Relaxed structures from a DFT study of a Si vacancy near the interface of Si3N4 on Si(001)

They can include metastable forms and reference structures, such as a clean host or a free molecule. Learned potentials proposed many of the starting structures, and made any amorphous part.

A periodic cell (H36N144Si325, charge +1, net moment 1 μB), relaxed in HSE06:
505
Lattice="11.5491 11.5491 0 -11.5491 11.5491 0 0.5542 0.4135 28.1478" pbc="T T T"
H 2.431 7.78 0.011
Si 6.552 8.94 0.021
Si -5.014 8.967 0.018
N -4.664 15.105 0.01
N 6.922 15.1 0.016
N 6.55 10.627 0.095
N -5.036 10.658 0.123
N -0.11 16.568 0.111
N -0.001 4.823 0.204
H 0.106 17.55 0.226
H 0.307 5.785 0.258
N 4.085 15.493 0.464
N -7.458 11.792 0.581
N 4.182 11.788 0.574
Si 9.746 11.953 0.692
N -7.484 15.44 0.67
Si -1.829 12.015 0.791
Si -1.835 19.998 0.926
Si -1.563 4.513 0.965
Si -1.836 8.492 0.962
Si -1.597 16.112 0.979
Si -9.129 11.522 1.101
Si 2.527 15.027 1.142
Si 2.576 11.539 1.242
Si 5.699 15.368 1.197
Si -5.809 15.364 1.262
Si 2.826 19.326 1.347
Si 1.217 2.058 1.433
Si 2.884 7.732 1.429
Si -5.956 11.438 1.409
Si 5.681 11.43 1.391
Si -6.331 7.861 1.559
Si 5.263 7.857 1.6
Si -1.293 2.325 2.03
Si 2.885 3.596 1.998
Si -1.534 13.929 2.208
Si -1.734 6.381 2.345
Si 2.161 17.247 2.345
Si 9.657 10.215 2.432
Si -1.744 17.951 2.372
Si -5.626 5.834 2.494
Si -1.901 10.222 2.488
Si -9.386 9.717 2.577
Si 2.202 9.671 2.612
Si -5.473 13.486 2.577
Si 6.133 13.483 2.552
Si -5.594 17.396 2.566
Si 2.307 5.811 2.688
Si 2.342 13.381 2.714
Si -5.827 9.713 2.929
Si 5.759 9.725 2.944
Si 0.206 6.124 3.738
Si -3.446 13.733 3.734
Si 8.253 13.704 3.694
Si 0.221 17.641 3.698
Si 0.104 21.481 3.746
Si -3.628 6.081 3.758
Si 0.121 9.917 3.773
Si 0.259 13.729 3.782
Si -7.443 13.876 3.804
Si -3.609 17.642 3.804
Si 7.875 9.886 3.944
Si 4.004 17.387 3.879
Si -3.714 9.895 3.951
Si 4.253 13.542 4.039
Si 4.147 5.985 4.102
Si -7.713 9.849 4.199
Si 3.89 9.836 4.241
Si -3.564 4.092 5.072
Si -3.568 15.658 5.127
Si 0.221 15.692 5.108
Si 0.194 19.522 5.141
Si -3.674 7.925 5.227
Si 0.182 7.996 5.209
Si 0.19 11.812 5.199
Si -3.63 11.865 5.226
Si 7.952 11.853 5.222
Si -7.583 7.792 5.295
Si 7.904 7.94 5.258
Si -11.356 11.702 5.311
Si -7.633 11.934 5.255
Si 4.093 15.536 5.287
Si 0.202 4.434 5.377
Si 4.051 7.883 5.448
Si -7.384 15.611 5.371
Si 4.054 11.763 5.505
Si -5.609 11.871 6.545
Si -1.675 15.64 6.525
Si 6.069 15.616 6.538
Si 2.162 4.048 6.603
Si -1.751 4.079 6.577
Si -5.605 7.898 6.576
Si -1.74 7.913 6.575
Si 2.06 7.912 6.648
Si -1.719 11.769 6.606
Si 9.822 11.757 6.639
Si -5.437 15.638 6.623
Si 2.105 15.618 6.553
Si 2.051 19.443 6.605
Si -1.698 19.453 6.567
Si 6.027 7.937 6.679
Si -9.474 11.81 6.677
Si 2.046 11.803 6.686
Si 6.064 11.79 6.688
Si -5.557 5.979 7.931
Si -5.602 9.865 7.883
Si -1.71 13.735 7.926
Si -1.705 17.534 7.942
Si 2.083 17.521 7.949
Si -1.716 2.169 7.965
Si 2.063 2.176 8.02
Si -1.722 6.017 7.972
Si 2.074 5.996 7.986
Si 6.021 5.998 7.992
Si -9.431 9.812 7.966
Si -1.73 9.824 7.967
Si 2.09 9.832 7.999
Si 6.034 9.841 8.028
Si 9.835 9.796 7.986
Si -5.546 13.732 7.982
Si 2.063 13.747 7.988
Si 6.011 13.747 7.98
Si -3.666 5.99 9.32
Si 4.049 5.989 9.299
Si -7.494 9.81 9.297
Si -3.69 9.816 9.293
Si 4.05 9.818 9.318
Si -7.507 13.737 9.307
Si -3.617 13.724 9.32
Si 4.035 13.737 9.291
Si 7.921 13.739 9.342
Si -3.618 17.539 9.339
Si 0.194 17.515 9.335
Si 4.037 17.535 9.271
Si 0.212 21.34 9.348
Si 0.162 2.185 9.378
Si 0.181 5.967 9.356
Si 0.183 9.79 9.364
Si 7.927 9.788 9.392
Si 0.162 13.733 9.354
Si 0.19 0.204 10.643
Si -7.51 11.761 10.598
Si -3.643 11.768 10.609
Si 0.184 11.763 10.64
Si 4.036 11.773 10.604
Si 7.917 11.778 10.639
Si -3.659 4.108 10.727
Si 4.019 4.101 10.691
Si -7.506 7.875 10.686
Si -3.682 7.885 10.712
Si 4.032 7.884 10.707
Si -3.651 15.641 10.719
Si 0.185 15.643 10.743
Si 4.017 15.652 10.675
Si 0.208 19.402 10.74
Si 0.184 4.096 10.761
Si 0.194 7.86 10.757
Si 7.898 7.852 10.767
Si -5.583 11.798 11.928
Si 5.962 11.796 11.937
Si -1.738 11.696 11.972
Si 9.824 11.704 11.988
Si -9.42 11.778 11.962
Si 2.122 11.778 11.965
Si 5.923 15.659 12.048
Si -1.741 4.104 12.098
Si 2.131 4.106 12.106
Si -1.755 7.824 12.091
Si 5.934 7.848 12.112
Si -5.617 7.855 12.097
Si 2.136 7.855 12.129
Si -1.735 15.641 12.093
Si -5.615 15.658 12.051
Si 2.129 15.651 12.092
Si -1.722 19.361 12.115
Si 2.145 19.402 12.112
Si -5.556 9.892 13.276
Si 2.088 9.877 13.337
Si 5.985 9.889 13.286
Si -1.733 13.63 13.272
Si 9.824 13.641 13.276
Si -5.655 13.697 13.32
Si 5.89 13.699 13.32
Si 2.091 21.423 13.325
Si 2.162 2.125 13.357
Si -1.741 9.783 13.359
Si 9.81 9.78 13.364
Si 2.156 13.675 13.355
Si 5.892 5.929 13.571
Si -1.744 5.954 13.587
Si 2.152 5.954 13.609
Si -1.734 17.485 13.594
Si 2.155 17.499 13.594
Si 5.893 17.485 13.559
Si -3.685 13.586 14.534
Si 7.864 13.585 14.525
Si 0.195 2.045 14.596
Si -7.489 10.033 14.566
Si 4.057 10.024 14.584
Si 0.188 13.582 14.594
Si 7.871 9.747 14.682
Si -3.675 9.753 14.679
Si 0.171 9.787 14.717
Si 0.175 21.34 14.709
Si -7.512 13.755 14.796
Si 4.031 13.751 14.794
Si -3.729 5.86 14.919
Si -3.726 17.404 14.925
Si 0.217 5.944 14.983
Si 0.226 17.479 14.979
Si 4.034 5.932 15.123
Si 4.034 17.484 15.109
Si -3.694 11.733 15.924
Si 7.853 11.734 15.916
Si -7.426 8.228 15.963
Si 4.121 8.221 15.988
Si 0.104 11.732 16.02
Si 11.651 11.738 16.01
Si 0.176 3.808 16.099
Si -3.769 7.88 16.145
Si -7.529 11.835 16.122
Si 4.014 11.834 16.129
Si -3.687 15.298 16.09
Si 0.172 15.344 16.098
Si 7.866 15.3 16.074
Si 7.769 7.874 16.152
Si 0.295 19.533 16.231
Si 0.298 7.987 16.252
Si -7.551 15.361 16.579
Si 3.995 15.36 16.572
H -1.923 9.812 17.122
H 9.624 9.809 17.108
Si -1.75 3.156 17.271
Si -1.799 8.322 17.305
Si -1.856 12.231 17.279
Si 9.692 12.233 17.27
Si -1.752 14.701 17.282
Si -1.8 19.867 17.287
Si 2.362 8.675 17.415
Si -5.518 11.703 17.385
Si 6.032 11.705 17.379
Si -9.554 11.79 17.388
Si 1.996 11.781 17.407
Si 2.356 20.228 17.379
Si -5.642 8.531 17.455
Si 5.904 8.529 17.482
Si 6.166 14.765 17.637
Si 1.814 3.316 17.734
Si -5.387 14.765 17.658
Si 1.808 14.849 17.73
N -5.461 10.131 18.165
N 6.094 10.138 18.166
N -9.443 10.242 18.234
N 2.117 10.241 18.267
N 6.277 13.103 18.445
N 1.627 1.642 18.464
N -5.276 13.098 18.456
N 1.63 13.184 18.48
N 2.77 18.973 18.523
N 2.778 7.433 18.572
N -5.904 7.366 18.717
H -5.175 6.663 18.787
N 5.645 7.391 18.772
N -1.745 3.994 18.858
N 1.345 4.524 18.946
H 6.394 6.715 18.879
H 0.046 7.197 18.893
H -4.724 10.094 18.878
H 6.834 10.105 18.875
N -1.746 15.527 18.876
N 6.645 15.883 18.931
N 1.33 16.057 18.936
H 0.036 18.727 18.854
N -4.907 15.87 18.961
Si 4.178 6.823 19.445
N -0.403 9.88 19.433
Si -1.605 11.146 19.394
Si 9.933 11.134 19.378
N 4.013 16.633 19.418
Si 4.173 18.368 19.388
N -0.416 21.417 19.417
N 4.019 5.09 19.455
Si 1.353 18.868 19.508
Si 1.361 7.33 19.556
Si -1.712 8.711 19.615
Si -1.724 20.243 19.594
Si -3.325 4.065 19.654
Si -0.218 4.24 19.744
Si -3.328 15.589 19.674
Si 1.254 10.139 19.8
Si -0.221 15.78 19.761
Si 1.245 21.684 19.764
Si 0.782 1.355 20.025
Si 0.791 12.909 20.047
N -2.779 10.07 20.122
N 8.755 10.052 20.095
N -0.867 12.411 20.215
N 10.674 12.394 20.209
Si -5.14 13.229 20.218
Si 6.407 13.238 20.205
Si -6.182 15.839 20.214
Si 5.367 15.842 20.176
Si 2.472 4.887 20.28
Si 2.469 16.43 20.251
H -1.489 13.186 20.409
H 10.056 13.175 20.4
N 1.631 20.265 20.523
N 0.491 2.91 20.635
N 1.639 8.725 20.573
N -3.728 14.148 20.619
N 7.811 14.176 20.598
N -6.451 14.239 20.709
N 5.096 14.248 20.691
N 0.509 14.465 20.662
N 1.738 6.322 20.832
N -9.951 11.521 20.771
N 1.596 11.528 20.807
N 1.735 17.867 20.789
H -7.529 10.226 20.858
H 3.98 10.224 20.88
N -2.23 7.761 20.987
H -5.392 8.658 21.037
H 6.104 8.675 20.99
N -2.267 19.282 20.954
N -3.158 5.052 21.065
N -3.17 16.571 21.083
N 4.15 7.136 21.23
N 4.152 18.703 21.16
N -0.603 5.054 21.253
N -0.611 16.596 21.269
N -5.562 12.097 21.501
N 5.979 12.106 21.491
Si 2.574 19.251 21.498
H -5.033 5.782 21.583
Si 2.574 7.702 21.556
Si -3.177 9.214 21.6
Si 8.33 9.184 21.557
N 5.779 16.643 21.649
Si -1.95 6.145 21.672
N -4.904 9.218 21.732
N 6.607 9.219 21.687
N -5.781 16.624 21.704
H -5.047 17.315 21.655
Si -1.974 17.675 21.67
N 3.079 4.353 21.831
N 3.088 15.917 21.802
N -7.552 10.371 21.867
N 3.982 10.384 21.887
Si -0.316 3.474 22.019
Si -0.305 15.02 22.047
Si -3.255 15.117 21.998
Si 8.292 15.143 21.971
Si 4.876 13.334 22.143
Si -8.902 11.437 22.194
Si 2.651 11.464 22.231
Si -6.674 13.318 22.155
Si 4.282 17.241 22.196
N -1.782 2.761 22.346
Si 4.269 5.662 22.271
Si -5.844 10.558 22.285
Si 5.694 10.562 22.273
N -8.388 13.088 22.355
N 3.164 13.116 22.355
N -1.769 14.307 22.382
H 0.01 20.212 22.426
H 0.083 8.688 22.501
H 10.909 11.561 22.685
Si 2.488 3.07 22.831
H -0.524 11.568 22.817
Si 2.501 14.649 22.827
N -0.278 19.447 23.022
N -0.222 7.919 23.084
N 2.412 8.036 23.148
N 2.398 19.56 23.089
N 0.802 3.041 23.19
N -2.56 9.532 23.232
N 8.923 9.486 23.193
N 0.82 14.579 23.219
N -2.273 6.414 23.399
N -2.336 17.945 23.393
N -9.512 10.751 23.723
N 10.809 11.475 23.694
N -3.558 15.332 23.713
N 7.988 15.345 23.681
Si -1.723 8.071 23.831
N 2.095 10.824 23.805
N -0.655 11.529 23.826
N 8.187 12.462 23.816
N -6.114 13.553 23.809
N 5.429 13.562 23.803
Si -1.778 19.587 23.788
N -3.326 12.478 23.871
Si -2.44 13.948 23.908
Si 9.078 13.928 23.858
N 4.227 17.482 23.905
Si 1.082 18.916 23.895
N 4.202 5.853 23.999
Si 1.118 7.388 23.988
N -5.502 10.799 24.002
N 6.035 10.788 23.991
Si 9.167 11.03 24.118
N 1.361 17.286 24.089
N 1.369 5.756 24.224
Si -2.315 11.071 24.189
H 4.409 7.877 24.309
Si 2.659 9.233 24.325
H 4.409 19.453 24.264
Si 2.634 20.744 24.274
N 3.058 3.445 24.384
Si -4.966 12.407 24.442
Si 6.564 12.401 24.421
N 3.086 15.06 24.367
Si -3.155 5.314 24.452
Si -3.19 16.854 24.485
H 0.618 16.775 24.554
Si 0.701 22.974 24.64
H 0.602 5.248 24.659
N -7.278 8.82 24.681
N 4.283 8.791 24.731
Si 2.841 16.732 24.739
Si 0.401 2.672 24.791
Si 2.816 5.092 24.835
Si 0.807 11.538 24.776
Si 0.445 14.284 24.845
N -4.499 6.283 24.881
N -1.305 2.462 25.03
Si 5.501 17.178 25.007
N -4.56 17.771 24.956
Si 5.458 5.526 25.122
N -1.264 14.067 25.073
Si -7.108 14.26 25.073
Si 4.47 14.328 25.059
Si -6.004 9.747 25.284
Si 5.544 9.746 25.291
N 1.37 19.924 25.281
N 1.247 1.345 25.354
N 1.406 8.432 25.351
N 1.305 13.029 25.542
N -1.514 19.869 25.513
N -1.452 8.399 25.56
N 8.746 10.773 25.792
N 5.242 15.675 25.776
N 0.387 3.983 25.898
N -2.745 10.835 25.865
N -6.34 15.561 25.881
N 0.412 15.616 25.921
N -2.407 4.884 25.969
N -2.414 16.453 26.005
N 0.205 22.179 26.026
Si -1.268 3.669 26.208
N 0.35 10.719 26.152
N -4.99 12.541 26.187
N 6.571 12.538 26.162
Si -1.236 15.277 26.249
Si 0.05 20.502 26.181
N -4.562 8.827 26.281
N 6.936 8.786 26.299
Si 0.11 9.046 26.265
Si 8.778 9.17 26.318
N -7.676 13.148 26.254
N 3.935 13.27 26.313
Si -4.762 7.058 26.435
Si -2.732 9.224 26.358
Si 6.713 7.011 26.501
N 4.75 10.569 26.528
N 2.832 16.872 26.482
N 2.812 5.069 26.604
N -6.76 10.514 26.574
N 5.21 18.054 26.559
N 5.161 6.378 26.677
Si -9.318 12.986 26.752
H -7.578 10.041 26.931
Si 2.323 13.265 26.946
H 4.013 10.046 26.975
Si -3.56 11.939 27.037
Si 7.994 11.895 26.979
Si -6.519 12.136 27.006
Si 5.047 12.173 26.994
Si 4.462 16.598 27.06
Si 1.413 4.294 27.218
Si 4.427 4.895 27.211
Si 1.441 16.114 27.166
H -1.396 3.222 27.595
Si -2.905 5.094 27.643
H -1.315 14.804 27.633
N -3.719 6.583 27.671
Si -2.936 16.651 27.673
N -3.767 18.128 27.73
Si 0.424 22.491 27.703
N 1.73 2.717 27.833
Si 0.456 11.086 27.825
N -9.473 11.565 27.772
N 9.06 12.814 27.822
N -2.524 12.867 27.915
N 0.028 20.713 27.947
N 8.832 8.991 28.035
N 0.048 9.268 28.03
N 2.049 11.89 28.014
N 2.096 14.732 27.951
H -3.161 7.33 28.07
N -2.721 9.021 28.074
H -3.78 14.549 28.109
H 7.787 14.54 28.087
H -3.171 18.877 28.067
H 3.003 19.901 28.064
